Relaxed surfaces of TiIn4O8 (R3)

Miller indices refer to the conventional cell with roughly a = 14.2 Å, c = 8.7 Å. A slab's termination, or an adsorbate's site, needn't be the most stable one. Unless it was free, the lattice is the bulk crystal's, which may come from another functional.

A (0001) slab (48 In, 96 O and 12 Ti atoms), relaxed in r2SCAN with the first 69 atoms held:
156
Lattice="14.0687 0 0 7.0344 12.1839 0 0 0 25.6284" pbc="T T F"
O 15.971 3.333 10.69
O 8.97 8.87 10.69
O 17.265 12.165 10.69
O 8.658 2.834 10.846
O 5.16 3.269 10.846
O 7.286 6.081 10.846
In 6.788 1.856 11.157
In 9.068 4.951 11.157
In 5.247 5.377 11.157
Ti 12.365 5.381 11.212
Ti 17.294 8.018 11.212
Ti 12.547 10.968 11.212
In 3.509 1.977 11.325
In 10.602 2.051 11.325
In 6.992 8.156 11.325
In 14.269 2.212 11.535
In 15.579 5.298 11.513
In 10.867 8.227 11.513
In 15.76 10.843 11.513
In 8.85 10.904 11.535
In 19.087 11.251 11.535
O 5.051 0.565 11.89
O 1.799 0.791 11.869
O 12.484 1.163 11.869
O 11.054 4.092 11.89
O 4.998 7.527 11.89
O 6.82 10.23 11.869
O 13.677 4.233 12.145
O 17.633 9.728 12.145
O 10.897 10.407 12.145
O 12.323 6.746 12.395
O 16.133 7.299 12.395
O 13.75 10.322 12.395
O 6.932 1.884 13.233
O 8.971 5.061 13.233
O 5.2 5.238 13.233
O 10.274 1.957 13.444
O 3.592 2.308 13.444
O 7.237 7.919 13.444
O 16.004 4.809 13.632
O 10.231 8.103 13.632
O 15.971 11.456 13.632
O 14.32 2.02 13.788
O 8.658 10.956 13.788
O 19.228 11.392 13.788
In 2.033 0.89 14.099
In 12.282 1.316 14.099
In 6.788 9.978 14.099
Ti 5.331 1.32 14.153
Ti 10.26 3.957 14.153
Ti 5.512 6.907 14.153
In 14.026 4.095 14.267
In 17.578 10.099 14.267
In 10.602 10.173 14.267
In 8.544 1.236 14.455
In 3.833 4.166 14.455
In 8.726 6.782 14.455
In 15.884 6.843 14.476
In 12.053 7.19 14.476
In 14.269 10.335 14.476
O 4.019 0.031 14.831
O 12.032 3.466 14.831
O 13.854 6.169 14.81
O 5.051 8.688 14.831
O 15.868 8.913 14.81
O 12.484 9.285 14.81
O 6.642 0.172 15.087
O 10.599 5.666 15.087
O 3.862 6.345 15.087
O 2.27 0.89 7.264
O 12.163 1.521 7.264
O 6.67 9.773 7.264
O 14.174 3.899 7.641
O 10.359 10.143 7.641
O 17.673 10.326 7.641
O 15.65 6.968 7.824
O 12.278 7.33 7.824
O 14.278 10.069 7.824
O 8.949 0.775 7.885
O 3.231 4.047 7.885
O 8.923 7.362 7.885
In 13.847 5.913 8.215
In 16.093 9.035 8.215
In 12.266 9.419 8.215
In 10.943 0.15 8.402
In 1.693 2.632 8.402
Ti 12.657 2.813 8.354
In 17.479 6.063 8.417
In 10.58 6.199 8.417
In 8.467 9.402 8.402
Ti 19.373 9.555 8.354
Ti 10.176 12 8.354
In 14.147 12.105 8.417
In 8.86 2.692 8.671
In 4.936 3.165 8.671
In 7.307 6.327 8.671
O 6.724 2.115 8.755
O 8.875 4.765 8.755
O 5.504 5.303 8.755
O 12.03 4.732 8.946
O 18.024 8.053 8.946
O 12.151 11.583 8.946
O 3.587 1.578 9.272
O 10.908 2.318 9.272
O 6.607 8.288 9.272
O 13.868 2.014 9.464
O 19.459 11.003 9.464
O 8.879 11.35 9.464
O 13.963 5.963 10.321
O 15.992 9.111 10.321
O 12.251 9.294 10.321
O 17.338 5.977 10.547
O 10.576 6.364 10.547
O 14.292 12.026 10.547
O 5.283 2.693 15.36
O 9.096 3.228 15.36
O 6.725 6.263 15.36
O 1.873 0.832 16.189
O 12.412 1.207 16.189
O 6.818 10.146 16.189
O 14.335 3.879 16.366
O 10.26 10.014 16.366
O 17.611 10.475 16.366
O 8.955 0.717 16.664
O 3.178 4.07 16.664
O 8.97 7.397 16.664
In 13.771 5.867 16.96
O 15.631 6.846 16.967
O 12.182 7.408 16.967
In 16.171 8.992 16.96
In 12.264 9.508 16.96
O 14.393 10.114 16.967
In 6.94 0.131 17.195
Ti 12.567 2.826 17.248
In 10.485 5.945 17.195
In 3.678 6.108 17.195
Ti 19.407 9.47 17.248
Ti 10.232 12.072 17.248
In 11.004 0.161 17.309
In 1.672 2.574 17.309
In 8.428 9.449 17.309
In 8.889 2.833 17.441
In 5.043 3.069 17.441
In 7.171 6.282 17.441
O 12.132 4.741 17.658
O 17.966 8.136 17.658
O 12.109 11.491 17.658
O 6.896 2.134 17.883
O 8.773 4.905 17.883
O 5.435 5.145 17.883
O 3.55 1.662 18.03
O 10.855 2.244 18.03
O 6.698 8.278 18.03
O 13.871 2.367 18.324
O 19.152 10.829 18.324
O 9.183 11.172 18.324

A (40-41) slab (48 In, 96 O and 12 Ti atoms), relaxed in r2SCAN with the first 68 atoms held:
156
Lattice="14.0687 0 0 7.0344 12.4475 0 0 0 25.5631" pbc="T T F"
O 12.323 6.621 10.479
O 13.854 4.15 10.721
O 18.088 10.339 10.684
O 5.45 1.061 10.787
O 6.642 10.143 10.901
O 6.715 3.682 10.98
O 3.862 3.946 10.978
O 16.133 6.801 11.001
O 4.998 7.354 11.052
In 13.823 1.96 11.21
In 8.726 4.686 11.184
In 15.884 4.686 11.249
Ti 5.512 5.012 11.204
Ti 17.294 8.155 11.295
In 16.102 11.311 11.257
In 10.544 1.84 11.38
In 3.568 1.864 11.45
In 6.992 8.092 11.463
In 12.053 4.799 11.577
In 10.867 7.938 11.591
In 7.235 1.719 11.67
In 8.544 11.088 11.701
Ti 19.4 11.4 11.682
In 12.282 11.45 11.66
O 13.967 0.007 11.915
O 7.237 6.012 11.929
O 8.97 8.926 11.93
O 1.623 2.572 12.033
O 16.005 9.385 12.039
O 10.274 12.279 12.052
O 10.231 5.895 12.165
O 12.235 9.443 12.206
O 14.32 11.974 12.224
O 12.194 2.715 12.445
O 17.661 12.393 12.384
O 8.937 2.883 12.455
O 5.051 4.952 13.109
O 17.633 7.83 13.215
O 15.868 5.045 13.315
O 19.358 10.727 13.358
O 4.019 1.997 13.563
O 6.82 8.255 13.6
O 12.484 5.167 13.667
O 6.642 1.801 13.78
O 13.75 7.788 13.859
O 10.897 8.052 13.857
O 9.099 10.907 13.88
O 12.032 11.459 13.931
In 2.033 2.97 14.136
In 6.788 6.065 14.09
In 8.85 8.791 14.128
In 15.76 8.791 14.063
Ti 12.547 9.117 14.084
Ti 10.26 12.26 14.174
In 3.509 5.946 14.259
In 10.602 5.97 14.329
In 14.026 12.198 14.342
In 12.282 3.109 14.539
In 14.269 5.825 14.55
In 19.087 8.905 14.456
In 17.902 12.044 14.47
In 8.544 2.746 14.58
Ti 5.331 3.058 14.561
O 8.97 0.584 14.809
O 6.932 4.112 14.794
O 14.271 10.118 14.808
O 1.936 1.043 14.918
O 8.658 6.678 14.913
O 8.828 9.025 7.515
O 10.392 12.077 7.513
O 12.172 8.91 7.649
O 5.142 2.581 7.712
O 13.934 12.322 7.802
O 9.37 2.682 7.943
O 5.367 9.31 7.935
O 11.03 5.897 7.955
O 20.723 12.119 8.046
O 17.89 12.44 7.955
O 12.098 2.903 8.111
O 13.753 5.98 8.071
In 8.762 0.665 8.309
In 10.512 10.101 8.321
Ti 12.411 0.954 8.447
In 1.698 0.442 8.509
In 4.99 0.691 8.507
Ti 10.365 4.039 8.468
In 9.129 7.153 8.469
In 13.762 10.268 8.493
In 13.927 3.994 8.586
In 7.252 9.949 8.64
In 17.753 10.309 8.593
Ti 12.323 7.252 8.686
In 3.887 3.71 8.759
In 15.502 6.894 8.928
In 5.202 7.412 8.879
O 14.303 1.937 9.038
O 16.058 4.746 8.955
O 17.227 8.15 9.062
O 14.078 8.328 9.117
O 15.806 10.904 9.105
O 8.88 5.192 9.155
O 5.151 5.407 9.287
O 3.071 1.734 9.409
O 7.253 7.795 9.363
O 10.587 8.228 9.54
O 8.851 11.055 9.588
O 12.116 11.064 9.564
O 12.091 0.773 10.269
O 10.653 3.697 10.322
O 8.852 0.957 10.412
O 12.198 1.118 15.043
O 10.288 3.894 14.962
O 14.266 3.614 15.122
O 17.27 10.063 15.056
O 3.546 4.054 15.274
O 5.159 6.849 15.297
O 15.972 7.006 15.303
O 12.116 9.018 16
O 10.56 11.879 16.073
O 5.336 2.38 16.192
O 9.036 9.05 16.232
O 11.124 6.217 16.321
O 6.74 11.726 16.461
O 13.91 12.445 16.497
O 5.383 9.298 16.631
O 13.67 5.959 16.69
Ti 12.735 0.637 16.754
O 9.127 2.444 16.891
In 8.941 0.403 16.991
In 1.745 0.46 17.009
Ti 10.249 3.918 16.953
O 11.986 3.338 17.137
In 9.105 7.019 17.132
Ti 12.289 7.496 17.096
In 13.878 10.28 17.112
O 18.107 12.211 17.102
In 4.948 0.56 17.209
In 14.042 3.854 17.247
In 17.528 9.954 17.208
In 7.333 9.786 17.293
In 3.676 3.745 17.404
In 15.602 6.83 17.421
In 5.249 7.059 17.436
In 10.536 10.098 17.402
O 14.106 1.702 17.518
O 14.009 8.254 17.728
O 15.84 4.718 17.818
O 17.335 7.953 17.828
O 15.792 10.915 17.769
O 3.282 1.717 17.861
O 9.353 5.091 17.889
O 7.232 7.723 17.882
O 4.861 5.2 18.085
O 8.773 11.067 18.139
O 12.219 11.093 18.145
O 10.912 8.053 18.166
